Relaxed structures: amorphous AlLuO3 on GaN

The learned potential PET-MAD made the insulator by melting and quenching. DFT then relaxed each cell, the stacks only partly.

A periodic stack with two interfaces, and hydrogen caps where the channel is cut (Al23Ga120H18Lu23N120O78), relaxed in r2SCAN:
382
Lattice="9.5674 5.5237 0 -9.5674 5.5237 0 0 0 46.3925" pbc="T T T"
Ga -3.187 5.556 0.006
Ga 1.502 8.306 0.028
Ga -1.606 8.291 0.062
Ga 0.002 11.041 0.083
Ga -6.383 5.52 0.326
N -3.213 1.92 0.584
N 3.223 1.871 0.598
N -1.605 4.632 0.639
N 1.597 4.591 0.556
N 7.949 4.62 0.642
N 4.808 4.66 0.576
N 3.148 7.392 0.616
N -0.011 1.85 0.677
N -4.772 4.62 0.675
N -3.205 7.38 0.693
N -0.031 7.366 0.719
N 1.619 10.105 0.75
Ga -3.19 1.852 2.547
Ga 1.595 4.606 2.548
Ga 4.792 4.618 2.545
Ga -0.006 1.847 2.596
Ga 3.196 1.867 2.604
Ga -4.765 4.593 2.626
Ga -1.594 4.605 2.576
Ga 7.96 4.604 2.585
Ga -3.192 7.366 2.604
Ga -0.006 7.362 2.622
Ga 3.184 7.369 2.565
Ga 1.586 10.112 2.666
N 0 0 3.237
N -4.784 2.762 3.237
N -1.595 2.762 3.237
N 1.595 2.762 3.237
N 4.784 2.762 3.237
N -6.378 5.524 3.237
N -3.189 5.524 3.237
N 0 5.524 3.237
N 3.189 5.524 3.237
N 6.378 5.524 3.237
N -1.595 8.286 3.237
N 1.595 8.286 3.237
Ga 0 0 5.194
Ga -4.784 2.762 5.194
Ga -1.595 2.762 5.194
Ga 1.595 2.762 5.194
Ga 4.784 2.762 5.194
Ga -6.378 5.524 5.194
Ga -3.189 5.524 5.194
Ga 0 5.524 5.194
Ga 3.189 5.524 5.194
Ga 6.378 5.524 5.194
Ga -1.595 8.286 5.194
Ga 1.595 8.286 5.194
N -3.189 1.841 5.834
N 0 1.841 5.834
N 3.189 1.841 5.834
N -7.973 4.603 5.834
N -4.784 4.603 5.834
N -1.595 4.603 5.834
N 1.595 4.603 5.834
N 4.784 4.603 5.834
N 7.973 4.603 5.834
N -3.189 7.365 5.834
N 0 7.365 5.834
N 3.189 7.365 5.834
Ga -3.189 1.841 7.792
Ga 0 1.841 7.792
Ga 3.189 1.841 7.792
Ga -7.973 4.603 7.792
Ga -4.784 4.603 7.792
Ga -1.595 4.603 7.792
Ga 1.595 4.603 7.792
Ga 4.784 4.603 7.792
Ga 7.973 4.603 7.792
Ga -3.189 7.365 7.792
Ga 0 7.365 7.792
Ga 3.189 7.365 7.792
N 0 0 8.432
N -4.784 2.762 8.432
N -1.595 2.762 8.432
N 1.595 2.762 8.432
N 4.784 2.762 8.432
N -6.378 5.524 8.432
N -3.189 5.524 8.432
N 0 5.524 8.432
N 3.189 5.524 8.432
N 6.378 5.524 8.432
N -1.595 8.286 8.432
N 1.595 8.286 8.432
Ga 0 0 10.389
Ga -4.784 2.762 10.389
Ga -1.595 2.762 10.389
Ga 1.595 2.762 10.389
Ga 4.784 2.762 10.389
Ga -6.378 5.524 10.389
Ga -3.189 5.524 10.389
Ga 0 5.524 10.389
Ga 3.189 5.524 10.389
Ga 6.378 5.524 10.389
Ga -1.595 8.286 10.389
Ga 1.595 8.286 10.389
N -3.189 1.841 11.029
N 0 1.841 11.029
N 3.189 1.841 11.029
N -7.973 4.603 11.029
N -4.784 4.603 11.029
N -1.595 4.603 11.029
N 1.595 4.603 11.029
N 4.784 4.603 11.029
N 7.973 4.603 11.029
N -3.189 7.365 11.029
N 0 7.365 11.029
N 3.189 7.365 11.029
H -3.189 1.841 12.049
H 0 1.841 12.049
H 3.189 1.841 12.049
H -7.973 4.603 12.049
H -1.595 4.603 12.049
H 4.784 4.603 12.049
H -3.189 7.365 12.049
H 0 7.365 12.049
H 3.189 7.365 12.049
H -3.189 1.841 16.009
H 0 1.841 16.009
H 3.189 1.841 16.009
H -7.973 4.603 16.009
H -1.595 4.603 16.009
H 4.784 4.603 16.009
H -3.189 7.365 16.009
H 0 7.365 16.009
H 3.189 7.365 16.009
N -3.189 1.841 17.029
N 0 1.841 17.029
N 3.189 1.841 17.029
N -7.973 4.603 17.029
N -4.784 4.603 17.029
N -1.595 4.603 17.029
N 1.595 4.603 17.029
N 4.784 4.603 17.029
N 7.973 4.603 17.029
N -3.189 7.365 17.029
N 0 7.365 17.029
N 3.189 7.365 17.029
Ga 0 0 17.669
Ga -4.784 2.762 17.669
Ga -1.595 2.762 17.669
Ga 1.595 2.762 17.669
Ga 4.784 2.762 17.669
Ga -6.378 5.524 17.669
Ga -3.189 5.524 17.669
Ga 0 5.524 17.669
Ga 3.189 5.524 17.669
Ga 6.378 5.524 17.669
Ga -1.595 8.286 17.669
Ga 1.595 8.286 17.669
N 0 0 19.626
N -4.784 2.762 19.626
N -1.595 2.762 19.626
N 1.595 2.762 19.626
N 4.784 2.762 19.626
N -6.378 5.524 19.626
N -3.189 5.524 19.626
N 0 5.524 19.626
N 3.189 5.524 19.626
N 6.378 5.524 19.626
N -1.595 8.286 19.626
N 1.595 8.286 19.626
Ga -3.189 1.841 20.266
Ga 0 1.841 20.266
Ga 3.189 1.841 20.266
Ga -7.973 4.603 20.266
Ga -4.784 4.603 20.266
Ga -1.595 4.603 20.266
Ga 1.595 4.603 20.266
Ga 4.784 4.603 20.266
Ga 7.973 4.603 20.266
Ga -3.189 7.365 20.266
Ga 0 7.365 20.266
Ga 3.189 7.365 20.266
N -3.189 1.841 22.223
N 0 1.841 22.223
N 3.189 1.841 22.223
N -7.973 4.603 22.223
N -4.784 4.603 22.223
N -1.595 4.603 22.223
N 1.595 4.603 22.223
N 4.784 4.603 22.223
N 7.973 4.603 22.223
N -3.189 7.365 22.223
N 0 7.365 22.223
N 3.189 7.365 22.223
Ga 0 0 22.863
Ga -4.784 2.762 22.863
Ga -1.595 2.762 22.863
Ga 1.595 2.762 22.863
Ga 4.784 2.762 22.863
Ga -6.378 5.524 22.863
Ga -3.189 5.524 22.863
Ga 0 5.524 22.863
Ga 3.189 5.524 22.863
Ga 6.378 5.524 22.863
Ga -1.595 8.286 22.863
Ga 1.595 8.286 22.863
N 0 0 24.82
N -4.784 2.762 24.82
N -1.595 2.762 24.82
N 1.595 2.762 24.82
N 4.784 2.762 24.82
N -6.378 5.524 24.82
N -3.189 5.524 24.82
N 0 5.524 24.82
N 3.189 5.524 24.82
N 6.378 5.524 24.82
N -1.595 8.286 24.82
N 1.595 8.286 24.82
Ga 3.183 1.842 25.428
Ga 4.79 4.607 25.422
Ga 7.971 4.602 25.448
Ga -3.186 7.36 25.432
Ga -3.18 1.841 25.483
Ga -0.011 1.84 25.471
Ga -4.771 4.598 25.462
Ga -1.6 4.597 25.469
Ga 1.589 4.596 25.482
Ga 0.006 7.365 25.479
Ga 3.192 7.372 25.47
Ga 1.592 10.124 25.483
N -6.375 7.353 27.349
N -0.026 1.811 27.403
N -4.74 4.574 27.417
N -1.609 4.592 27.398
N 4.797 4.601 27.352
N 6.402 7.331 27.44
N -3.189 7.358 27.36
N 0.015 7.366 27.448
N 3.207 7.365 27.425
N -1.602 10.102 27.388
N 1.592 4.573 27.473
N 1.603 10.119 27.471
Ga 4.78 2.762 27.907
Ga -6.328 5.515 27.984
Ga 3.21 5.501 27.971
Ga 6.384 5.496 28.034
Ga 9.531 5.509 28.041
Ga -1.616 8.27 28.01
Ga -4.73 2.746 28.075
Ga 1.592 2.681 28.062
Ga -1.585 2.758 28.145
Ga -3.164 5.532 28.056
Ga -0.027 5.505 28.062
Ga 1.611 8.271 28.117
O 1.444 2.358 29.846
O 4.711 2.824 29.781
O 3.625 5.578 29.818
O -6.1 5.709 29.803
O -1.598 2.888 29.941
O 6.398 5.074 29.887
O -0.308 5.487 29.873
O -3.216 5.925 29.904
O 1.966 8.114 29.948
O 4.866 8.125 29.94
O -1.697 8.269 29.888
O -0.199 10.753 29.899
Al 4.823 4.439 30.542
Al -4.768 6.669 30.466
Al 3.454 7.236 30.463
Al -1.634 9.937 30.604
Al -1.445 6.616 30.701
Lu -7.954 5.925 30.916
Lu 0.284 3.689 31.058
Lu -3.163 3.252 31.476
O -0.111 7.396 31.69
Al 1.434 8.171 31.781
O -5.194 6.946 32.1
O 2.964 7.282 32.127
O 1.98 4.315 32.174
O 4.791 4.45 32.261
O 7.866 4.712 32.313
O -2.024 5.988 32.25
O 1.543 9.834 32.308
O -1.239 3.296 32.541
O 1.084 1.633 32.558
O -4.396 4.264 32.861
O 6.322 7.099 32.89
Lu 2.967 2.672 33.148
Al -0.634 6.898 33.341
Lu -0.902 1.226 33.387
Al 5.495 5.627 33.363
Lu -3.695 6.238 33.601
Lu 2.138 5.782 33.668
O 1.006 7.803 33.848
O -0.009 5.389 34.03
Al -1.75 9.502 33.974
Al -1.22 4.137 34.105
O -1.926 7.798 34.102
Al 1.299 9.561 34.088
O 4.163 6.216 34.386
Lu 4.512 8.43 34.356
O -0.246 10.346 34.478
O 6.36 4.709 34.618
O -5.176 7.39 34.845
O 2.502 3.973 34.926
O -6.725 4.283 34.905
O -2.67 4.727 34.88
O -0.698 2.643 34.968
Lu 4.501 4.082 35.746
Lu 0.872 3.152 36.228
Lu -5.898 5.788 36.278
O -4.493 3.098 36.42
O 2.005 1.4 36.667
Lu -2.666 4.276 36.969
O -0.503 4.63 37.056
O 4.216 5.899 37.214
O -3.92 5.893 37.398
O 3.914 3.287 37.606
Al 5.095 7.368 37.698
O 6.817 7.042 37.831
O 0.18 2.423 38.388
Al 3.493 4.806 38.37
O -6.142 5.414 38.627
Lu 2.41 1.959 38.722
Al -0.094 4.306 38.735
O 1.781 4.391 38.752
Al -1.456 1.927 38.893
Al -4.478 6.097 39.047
O -1.861 3.654 39.196
O 4.64 8.116 39.292
O 1.596 7.474 39.578
O 4.059 5.254 39.934
Lu 2.561 9.25 39.885
O -5.105 7.472 40.004
O -2.295 8.598 39.965
O -0.322 5.484 40.084
O -3.103 5.887 40.172
O 8.18 6.311 40.242
Lu 6.199 4.938 40.287
O 1.739 1.329 40.62
Lu -0.358 7.797 40.564
Lu 1.895 5.594 40.662
O 0.614 9.796 40.684
Al -1.973 4.572 40.765
Al 0.248 0.445 40.974
Al -3.338 7.553 41.044
Al 5.054 7.994 41.002
O -3.418 3.669 41.713
O 3.553 8.645 41.741
O 5.603 3.648 41.839
O 5.656 6.524 41.825
Lu 3.344 2.156 41.907
O -0.936 3.66 41.904
O 2.318 4.054 42.157
O 0.954 6.913 42.294
O -4.25 6.752 42.425
O -1.727 7.255 42.351
O -0.055 1.057 42.592
Lu -2.037 1.944 42.871
Lu -4.832 4.78 43.139
O -6.743 5.891 43.142
Lu 0.467 3.926 43.397
Lu 5.047 4.878 43.467
Lu 2.753 7.553 43.505
Al -0.27 7.216 43.689
Al 1.225 0.774 43.79
Al -3.114 7.301 43.763
O 1.559 2.401 44.526
O -1.31 2.933 44.547
O -0.048 5.636 44.538
O 3.35 5.75 44.479
O 6.565 5.898 44.457
O -4.359 8.485 44.521
O -5.259 3.176 44.553
O -3.47 5.718 44.597
O 1.129 8.087 44.623
O -1.647 7.92 44.667
O 0.436 10.737 44.801
Ga -4.84 2.809 46.327
Ga -1.575 2.802 46.336
Ga 4.852 2.808 46.344
Ga 3.191 5.562 46.334
Ga 6.438 5.617 46.286
Ga 1.574 2.715 46.358
Ga -0.029 5.562 46.385

A periodic stack with two interfaces, and hydrogen caps where the channel is cut (Al23Ga120H18Lu23N120O78), relaxed in r2SCAN:
382
Lattice="9.5674 5.5237 0 -9.5674 5.5237 0 0 0 45.7916" pbc="T T T"
Ga -6.332 5.535 0.013
Ga -3.149 5.494 0.013
Ga 3.137 5.466 0.009
Ga 6.328 5.5 0.038
Ga -1.608 2.726 0.108
Ga -0.051 5.475 0.157
Ga 1.58 8.259 0.329
N -1.585 10.105 0.54
N 3.152 1.847 0.61
N -7.964 4.597 0.61
N -4.771 4.574 0.622
N 4.747 4.558 0.649
N 3.188 7.341 0.623
N -3.151 7.364 0.615
N -0.005 1.777 0.655
N -1.63 4.545 0.744
N 1.559 4.569 0.696
N 6.321 7.344 0.685
N -0.014 7.357 0.697
Ga -1.59 10.122 2.54
Ga 0.006 1.835 2.586
Ga 3.184 1.855 2.563
Ga -7.974 4.627 2.609
Ga -4.775 4.598 2.578
Ga -1.608 4.593 2.643
Ga 1.594 4.59 2.61
Ga 4.78 4.59 2.583
Ga -3.184 7.371 2.56
Ga -0.022 7.361 2.644
Ga 3.21 7.352 2.616
Ga 6.37 7.364 2.605
N 0 0 3.237
N -4.784 2.762 3.237
N -1.595 2.762 3.237
N 1.595 2.762 3.237
N 4.784 2.762 3.237
N -6.378 5.524 3.237
N -3.189 5.524 3.237
N 0 5.524 3.237
N 3.189 5.524 3.237
N 6.378 5.524 3.237
N -1.595 8.286 3.237
N 1.595 8.286 3.237
Ga 0 0 5.194
Ga -4.784 2.762 5.194
Ga -1.595 2.762 5.194
Ga 1.595 2.762 5.194
Ga 4.784 2.762 5.194
Ga -6.378 5.524 5.194
Ga -3.189 5.524 5.194
Ga 0 5.524 5.194
Ga 3.189 5.524 5.194
Ga 6.378 5.524 5.194
Ga -1.595 8.286 5.194
Ga 1.595 8.286 5.194
N -3.189 1.841 5.835
N 0 1.841 5.835
N 3.189 1.841 5.835
N -7.973 4.603 5.835
N -4.784 4.603 5.835
N -1.595 4.603 5.835
N 1.595 4.603 5.835
N 4.784 4.603 5.835
N 7.973 4.603 5.835
N -3.189 7.365 5.835
N 0 7.365 5.835
N 3.189 7.365 5.835
Ga -3.189 1.841 7.792
Ga 0 1.841 7.792
Ga 3.189 1.841 7.792
Ga -7.973 4.603 7.792
Ga -4.784 4.603 7.792
Ga -1.595 4.603 7.792
Ga 1.595 4.603 7.792
Ga 4.784 4.603 7.792
Ga 7.973 4.603 7.792
Ga -3.189 7.365 7.792
Ga 0 7.365 7.792
Ga 3.189 7.365 7.792
N 0 0 8.432
N -4.784 2.762 8.432
N -1.595 2.762 8.432
N 1.595 2.762 8.432
N 4.784 2.762 8.432
N -6.378 5.524 8.432
N -3.189 5.524 8.432
N 0 5.524 8.432
N 3.189 5.524 8.432
N 6.378 5.524 8.432
N -1.595 8.286 8.432
N 1.595 8.286 8.432
Ga 0 0 10.389
Ga -4.784 2.762 10.389
Ga -1.595 2.762 10.389
Ga 1.595 2.762 10.389
Ga 4.784 2.762 10.389
Ga -6.378 5.524 10.389
Ga -3.189 5.524 10.389
Ga 0 5.524 10.389
Ga 3.189 5.524 10.389
Ga 6.378 5.524 10.389
Ga -1.595 8.286 10.389
Ga 1.595 8.286 10.389
N -3.189 1.841 11.029
N 0 1.841 11.029
N 3.189 1.841 11.029
N -7.973 4.603 11.029
N -4.784 4.603 11.029
N -1.595 4.603 11.029
N 1.595 4.603 11.029
N 4.784 4.603 11.029
N 7.973 4.603 11.029
N -3.189 7.365 11.029
N 0 7.365 11.029
N 3.189 7.365 11.029
H -3.189 1.841 12.049
H 0 1.841 12.049
H 3.189 1.841 12.049
H -7.973 4.603 12.049
H -1.595 4.603 12.049
H 4.784 4.603 12.049
H -3.189 7.365 12.049
H 0 7.365 12.049
H 3.189 7.365 12.049
H -3.189 1.841 16.009
H 0 1.841 16.009
H 3.189 1.841 16.009
H -7.973 4.603 16.009
H -1.595 4.603 16.009
H 4.784 4.603 16.009
H -3.189 7.365 16.009
H 0 7.365 16.009
H 3.189 7.365 16.009
N -3.189 1.841 17.029
N 0 1.841 17.029
N 3.189 1.841 17.029
N -7.973 4.603 17.029
N -4.784 4.603 17.029
N -1.595 4.603 17.029
N 1.595 4.603 17.029
N 4.784 4.603 17.029
N 7.973 4.603 17.029
N -3.189 7.365 17.029
N 0 7.365 17.029
N 3.189 7.365 17.029
Ga 0 0 17.669
Ga -4.784 2.762 17.669
Ga -1.595 2.762 17.669
Ga 1.595 2.762 17.669
Ga 4.784 2.762 17.669
Ga -6.378 5.524 17.669
Ga -3.189 5.524 17.669
Ga 0 5.524 17.669
Ga 3.189 5.524 17.669
Ga 6.378 5.524 17.669
Ga -1.595 8.286 17.669
Ga 1.595 8.286 17.669
N 0 0 19.626
N -4.784 2.762 19.626
N -1.595 2.762 19.626
N 1.595 2.762 19.626
N 4.784 2.762 19.626
N -6.378 5.524 19.626
N -3.189 5.524 19.626
N 0 5.524 19.626
N 3.189 5.524 19.626
N 6.378 5.524 19.626
N -1.595 8.286 19.626
N 1.595 8.286 19.626
Ga -3.189 1.841 20.266
Ga 0 1.841 20.266
Ga 3.189 1.841 20.266
Ga -7.973 4.603 20.266
Ga -4.784 4.603 20.266
Ga -1.595 4.603 20.266
Ga 1.595 4.603 20.266
Ga 4.784 4.603 20.266
Ga 7.973 4.603 20.266
Ga -3.189 7.365 20.266
Ga 0 7.365 20.266
Ga 3.189 7.365 20.266
N -3.189 1.841 22.223
N 0 1.841 22.223
N 3.189 1.841 22.223
N -7.973 4.603 22.223
N -4.784 4.603 22.223
N -1.595 4.603 22.223
N 1.595 4.603 22.223
N 4.784 4.603 22.223
N 7.973 4.603 22.223
N -3.189 7.365 22.223
N 0 7.365 22.223
N 3.189 7.365 22.223
Ga 0 0 22.863
Ga -4.784 2.762 22.863
Ga -1.595 2.762 22.863
Ga 1.595 2.762 22.863
Ga 4.784 2.762 22.863
Ga -6.378 5.524 22.863
Ga -3.189 5.524 22.863
Ga 0 5.524 22.863
Ga 3.189 5.524 22.863
Ga 6.378 5.524 22.863
Ga -1.595 8.286 22.863
Ga 1.595 8.286 22.863
N 0 0 24.82
N -4.784 2.762 24.82
N -1.595 2.762 24.82
N 1.595 2.762 24.82
N 4.784 2.762 24.82
N -6.378 5.524 24.82
N -3.189 5.524 24.82
N 0 5.524 24.82
N 3.189 5.524 24.82
N 6.378 5.524 24.82
N -1.595 8.286 24.82
N 1.595 8.286 24.82
Ga 3.185 1.839 25.421
Ga -3.182 7.373 25.435
Ga -3.191 1.842 25.471
Ga -0.002 1.835 25.465
Ga -4.786 4.598 25.453
Ga -1.595 4.611 25.452
Ga 1.608 4.609 25.45
Ga 4.79 4.619 25.459
Ga 7.98 4.606 25.506
Ga 0.002 7.388 25.473
Ga 3.187 7.371 25.51
Ga 1.586 10.121 25.478
N 3.185 1.849 27.345
N -3.168 1.862 27.411
N -0.001 1.857 27.413
N -4.779 4.613 27.39
N 1.636 4.631 27.38
N 4.826 4.639 27.407
N -1.6 4.668 27.405
N -3.192 7.412 27.374
N 0 7.446 27.415
N 1.591 10.124 27.417
N 8.009 4.624 27.474
N 3.201 7.39 27.484
Ga 4.758 2.793 27.888
Ga -1.583 2.817 27.999
Ga 1.597 2.788 27.966
Ga -6.381 5.517 27.99
Ga -3.221 5.583 27.979
Ga 0.035 5.587 27.962
Ga -4.739 2.789 28.102
Ga -9.513 5.545 28.145
Ga 3.225 5.529 28.111
Ga 6.418 5.561 28.1
Ga -1.607 8.307 28.1
Ga 1.599 8.312 28.15
O 0.33 5.778 29.716
O 1.795 2.809 29.805
O -1.548 2.979 29.847
O -6.537 5.723 29.788
O -3.465 5.8 29.842
O -4.903 8.187 29.816
O -4.569 2.911 29.933
O 3.594 5.532 29.915
O 6.565 5.585 29.949
O 0.169 0.132 29.99
O -1.879 8.045 29.953
O 1.664 8.386 30.036
Al 3.118 1.833 30.419
Al -3.399 7.396 30.535
Lu -1.345 1.144 30.972
Lu -2.964 4.092 30.957
Lu 3.406 7.448 31.016
Lu 0.746 4.24 31.096
Lu 5.123 4.615 31.142
Lu -0.143 7.23 31.25
Lu -7.806 4.735 31.409
O -1.239 5.262 31.899
O -6.513 6.766 32.088
O -3.919 7.976 32.126
O -0.072 9.171 32.087
O 1.616 6.328 32.22
O -0.197 2.629 32.259
O 2.55 3.847 32.29
O -6.213 3.606 32.376
O 4.425 6.047 32.533
O 7.453 5.721 32.754
O -3.294 3.153 32.867
Al 2.851 5.397 33.062
Al -5.06 7.059 33.188
Al -0.738 10.259 33.244
Lu 1.544 2.167 33.454
Al -4.876 3.841 33.507
O -4.441 5.511 33.595
O -8.719 5.604 33.56
Lu -1.342 4.089 33.793
Lu 6.293 6.837 34.319
O 3.638 2.438 34.478
O 0.643 3.692 34.706
O 2.971 5.291 34.801
O 4.517 8.184 34.843
O -1.037 9.678 34.809
O -1 5.785 35.09
O -1.743 2.466 35.183
Al 3.379 3.766 35.596
Lu 0.909 10.112 35.659
Lu 1.011 5.652 35.814
O 1.495 7.777 35.832
O 6.455 5.598 36.096
Al 3.273 8.161 36.073
O -2.63 8.111 36.244
Al -2.002 9.751 36.253
Al -1.792 6.537 36.443
Lu -0.045 2.61 36.505
O -6.72 4.271 36.558
O 1.027 0.878 36.728
O 2.026 3.819 36.85
O 4.626 3.819 36.851
O -3.346 5.821 36.883
Al -4.118 7.684 37.128
O -0.6 9.689 37.361
O 3.437 7.137 37.489
O -0.407 6.396 37.635
O -5.756 7.226 37.646
Lu 5.195 5.851 37.882
Al 3.117 3.281 38.174
Lu -6.916 5.537 38.212
Lu 1.312 7.816 38.189
O -0.347 3.422 38.454
Al -3.652 5.646 38.597
O -3.433 7.398 38.783
O -5.063 4.659 38.964
O 6.99 4.998 38.986
O 3.769 4.665 39.119
Al -0.636 10.198 39.117
O 1.211 9.727 39.158
O 2.028 2.317 39.412
O 5.803 7.417 39.482
O 1.471 6.244 39.643
Al 0.222 2.349 39.688
O -2.641 4.696 39.69
Lu -0.525 5.225 39.716
O -0.634 0.832 39.953
Al -4.054 3.575 40.01
Al 2.953 5.625 40.369
Al 6.821 6.208 40.383
O -0.971 8.99 40.431
Lu -3.133 8.573 40.472
Al 2.728 2.433 41.063
O 0.108 3.392 41.153
O -5.141 7.724 41.184
O 5.888 4.943 41.314
O 2.726 4.192 41.497
O 3.54 6.803 41.535
O -4.775 3.983 41.585
O -2.381 1.663 41.832
O -0.182 6.241 41.826
O 1.849 1.095 41.856
O -2.647 7.002 41.871
Lu 0.097 8.331 42.045
Al 3.727 8.335 42.359
Lu -0.305 1.791 42.623
Lu -4.521 6.242 42.609
O 2.085 9.086 42.59
Lu 4.564 4.492 42.868
Lu 1.142 4.755 42.889
Al -7.627 5.301 43.022
Al -1.572 6.379 43.169
Al 6.358 7.258 43.362
O -9.227 5.473 43.813
O 4.801 8.068 43.845
O 1.075 2.898 43.946
O -1.109 8.059 43.854
O -4.752 8.172 43.916
O 2.897 5.371 44.008
O -6.197 5.528 43.977
O -2.99 5.612 44.001
O 6.054 5.648 44.025
O -1.778 2.429 44.12
O -0.344 5.499 44.185
Ga 1.529 2.759 45.724
Ga -4.78 8.238 45.734
Ga -1.561 8.262 45.654
Ga 4.771 8.266 45.741
Ga 0.007 11.033 45.683
